Relaxed surfaces of CaMg2F6 (C2/m)

Miller indices refer to the conventional cell with roughly a = 10.1 Å, b = 3.9 Å, c = 7.1 Å, beta = 118.1°. A slab's termination, or an adsorbate's site, needn't be the most stable one. Unless it was free, the lattice is the bulk crystal's, which may come from another functional.

A (110) slab (3 Ca, 18 F and 6 Mg atoms), relaxed in r2SCAN:
27
Lattice="5.318 0 0 -2.2376 6.3105 0 0 0 24.4539" pbc="T T F"
F -1.908 6.02 7.696
F 2.868 3.047 7.751
Mg -1.089 4.39 8.218
F 0.725 5.072 8.555
F -0.081 2.697 8.664
Ca 4.017 0.798 8.776
Mg 1.635 3.358 9.253
F 3.239 4.46 9.861
F 2.246 1.651 9.975
F 4.331 0.371 11.016
F 1.166 3.832 11.148
Mg 2.809 4.993 11.672
F -0.751 5.688 12.144
Ca 2.58 1.337 12.227
F 3.672 3.296 12.31
Mg 0.112 3.991 12.782
F 1.756 5.152 13.306
F 0.828 2.302 13.438
F 2.913 1.022 14.479
F -0.317 4.524 14.593
Mg 1.287 5.625 15.201
Ca 1.143 1.875 15.677
F 3.003 6.286 15.79
F 2.197 3.912 15.898
Mg -1.307 4.594 16.236
F 0.054 5.937 16.703
F -0.488 2.964 16.758

A (10-1) slab (4 Ca, 24 F and 8 Mg atoms), relaxed in r2SCAN:
36
Lattice="3.8161 0 0 0 9.0746 0 0 0 27.554" pbc="T T F"
F 0 1.222 7.531
F 1.908 7.957 7.838
Mg 0 8.542 8.265
F 0 4.25 8.364
Ca 1.908 5.584 8.783
Mg 0 2.373 9.063
F 0 6.776 9.112
F 1.908 2.641 9.471
F 0 0.481 9.925
F 1.908 5.042 10.897
F 0 2.945 11.129
Mg 1.908 3.119 11.504
F 1.908 7.783 11.876
Ca 0 0.033 12.116
F 1.908 1.353 12.305
Mg 1.908 5.982 12.606
F 0 6.19 12.95
F 1.908 4.074 13.226
F 0 8.626 14.328
F 1.908 6.51 14.604
Mg 0 6.718 14.948
F 0 2.273 15.249
Ca 1.908 3.593 15.438
F 0 4.917 15.678
Mg 0 0.506 16.05
F 1.908 0.681 16.425
F 0 7.658 16.657
F 1.908 3.144 17.629
F 0 0.984 18.083
F 1.908 5.924 18.442
Mg 1.908 1.253 18.491
Ca 0 7.116 18.771
F 1.908 8.45 19.19
Mg 1.908 4.158 19.289
F 0 4.743 19.716
F 1.908 2.404 20.023

A (20-1) slab (3 Ca, 18 F and 6 Mg atoms), relaxed in r2SCAN:
27
Lattice="3.8161 0 0 1.908 6.4179 0 0 0 27.8842" pbc="T T F"
F 3.816 4.18 7.528
F 1.908 1.462 8.096
Mg 3.816 5.954 8.098
F 1.908 6.07 8.398
Ca 3.816 2.528 8.99
F 1.908 3.533 9.94
F 3.816 5.481 10.037
Mg 1.908 5.433 10.397
F 3.816 1.017 10.756
F 1.908 5.409 12.323
Mg 3.816 0.968 12.718
F 3.816 2.882 13.036
F 1.908 0.948 13.151
Ca 1.908 3.861 13.942
F 3.816 0.356 14.733
F 3.816 4.84 14.848
Mg 1.908 0.335 15.166
F 1.908 2.312 15.561
F 1.908 0.287 17.129
Mg 1.908 2.289 17.488
F 3.816 2.241 17.847
F 1.908 4.189 17.945
Ca 3.816 5.193 18.894
F 1.908 1.651 19.486
Mg 3.816 1.767 19.786
F 1.908 6.26 19.788
F 3.816 3.541 20.357

A (010) slab (6 Ca, 36 F and 12 Mg atoms), relaxed in r2SCAN:
54
Lattice="7.0222 0 0 2.3566 8.7632 0 0 0 24.5602" pbc="T T F"
F 4.755 0.274 7.236
F 4.624 8.49 7.236
Mg 3.192 1.475 7.538
F 1.315 2.11 7.52
F 4.273 2.975 7.522
F 5.106 5.788 7.522
F 8.064 6.653 7.52
Mg 6.187 7.288 7.538
Ca 0 0 7.854
Ca 4.689 4.382 9.181
F 6.961 4.319 9.324
F 2.418 4.445 9.324
F 2.905 1.572 9.428
Mg 1.21 2.827 9.394
Mg 8.169 5.937 9.394
F 6.474 7.191 9.428
F 6.941 1.342 9.616
F 2.437 7.421 9.616
F 4.498 3.049 11.154
F 4.881 5.715 11.154
Mg 3.352 1.5 11.323
F 1.555 2.542 11.326
F 7.824 6.221 11.326
Mg 6.027 7.263 11.323
F 4.778 0.171 11.43
F 4.6 8.593 11.43
Ca 0 0 11.554
Ca 4.689 4.382 13.006
F 6.933 4.211 13.13
F 2.446 4.552 13.13
F 3.134 1.839 13.234
Mg 1.337 2.882 13.238
Mg 8.041 5.881 13.238
F 6.245 6.924 13.234
F 7.214 1.333 13.406
F 2.165 7.43 13.406
F 4.77 3.039 14.944
F 4.609 5.724 14.944
F 1.784 2.809 15.132
F 7.595 5.954 15.132
F 4.751 0.063 15.236
Mg 3.479 1.555 15.167
Mg 5.899 7.208 15.167
F 4.628 8.7 15.236
Ca 0 0 15.38
Ca 4.689 4.382 16.706
F 0.417 1.406 17.038
F 3.375 2.272 17.04
Mg 1.497 2.907 17.022
Mg 7.881 5.856 17.022
F 6.004 6.491 17.04
F 8.962 7.357 17.038
F 6.957 4.108 17.324
F 2.422 4.655 17.324
